Relaxed crystal structures

La5Tl2 (C2/c), relaxed in r2SCAN:
{"group": "C2/c", "cell": {"a": 16.788, "b": 6.053, "c": 9.369, "beta": 97.82}, "sites": [["La", "4e", 0, 0.222, 0.25], ["La", "8f", 0.1205, 0.2184, 0.948], ["La", "8f", 0.2252, 0.3658, 0.3221], ["Tl", "8f", 0.085, 0.2955, 0.5954]]}

La2Tl (P-6m2), relaxed in r2SCAN:
{"group": "P-6m2", "cell": {"a": 5.706, "c": 7.056}, "sites": [["La", "1a", 0, 0, 0], ["La", "1d", "1/3", "2/3", 0.5], ["La", "2i", "2/3", "1/3", 0.2255], ["Tl", "1b", 0, 0, 0.5], ["Tl", "1c", "1/3", "2/3", 0]]}

La2Tl (P63/mmc), no spin, relaxed in r2SCAN:
{"group": "P6_3/mmc", "cell": {"a": 5.642, "c": 7.128}, "sites": [["La", "2a", 0, 0, 0], ["La", "2c", "1/3", "2/3", 0.25], ["Tl", "2d", "1/3", "2/3", 0.75]]}

La5Tl3 (I4/mcm), relaxed in r2SCAN:
{"group": "I4/mcm", "cell": {"a": 12.861, "c": 6.44}, "sites": [["La", "4b", 0, 0.5, 0.25], ["La", "16k", 0.0879, 0.2179, 0], ["Tl", "4a", 0, 0, 0.25], ["Tl", "8h", 0.1596, 0.6596, 0]]}

La7Tl (Fm-3m), relaxed in r2SCAN:
{"group": "Fm-3m", "cell": {"a": 10.297}, "sites": [["Tl", "4a", 0, 0, 0], ["La", "4b", 0.5, 0.5, 0.5], ["La", "24d", 0, 0.25, 0.25]]}

La3Tl (Pm-3n), relaxed in LDA:
{"group": "Pm-3n", "cell": {"a": 6.244}, "sites": [["Tl", "2a", 0, 0, 0], ["La", "6c", 0.25, 0, 0.5]]}

La2Tl (Pnma), relaxed in r2SCAN:
{"group": "Pnma", "cell": {"a": 7.087, "b": 5.589, "c": 10.085}, "sites": [["La", "4c", 0.5046, 0.25, 0.7119], ["La", "4c", 0.7184, 0.25, 0.0817], ["Tl", "4c", 0.2399, 0.25, 0.0928]]}

La5Tl3 (P4/ncc), relaxed in r2SCAN:
{"group": "P4/ncc", "origin": 2, "cell": {"a": 8.906, "c": 13.432}, "sites": [["La", "4c", 0.25, 0.25, 0.2756], ["La", "16g", 0.425, 0.9061, 0.4038], ["Tl", "4c", 0.25, 0.25, 0.5146], ["Tl", "8f", 0.3833, 0.6167, 0.25]]}

La5Tl2 (Pnma), relaxed in r2SCAN:
{"group": "Pnma", "cell": {"a": 13.232, "b": 10.301, "c": 7.066}, "sites": [["La", "4c", 0.0023, 0.25, 0.131], ["La", "4c", 0.1912, 0.25, 0.5582], ["La", "4c", 0.2621, 0.25, 0.0827], ["La", "8d", 0.0851, 0.5604, 0.2972], ["Tl", "8d", 0.1551, 0.0007, 0.8434]]}

La3Tl2 (P42/mnm), relaxed in r2SCAN:
{"group": "P4_2/mnm", "cell": {"a": 9.112, "c": 8.088}, "sites": [["La", "4f", 0.3454, 0.3454, 0], ["La", "4g", 0.1891, 0.8109, 0], ["La", "4d", 0, 0.5, 0.25], ["Tl", "8j", 0.1265, 0.1265, 0.2107]]}

La3Tl2 (P4/mbm), relaxed in r2SCAN:
{"group": "P4/mbm", "cell": {"a": 8.468, "c": 4.756}, "sites": [["La", "2a", 0, 0, 0], ["La", "4h", 0.1687, 0.6687, 0.5], ["Tl", "4g", 0.3731, 0.8731, 0]]}
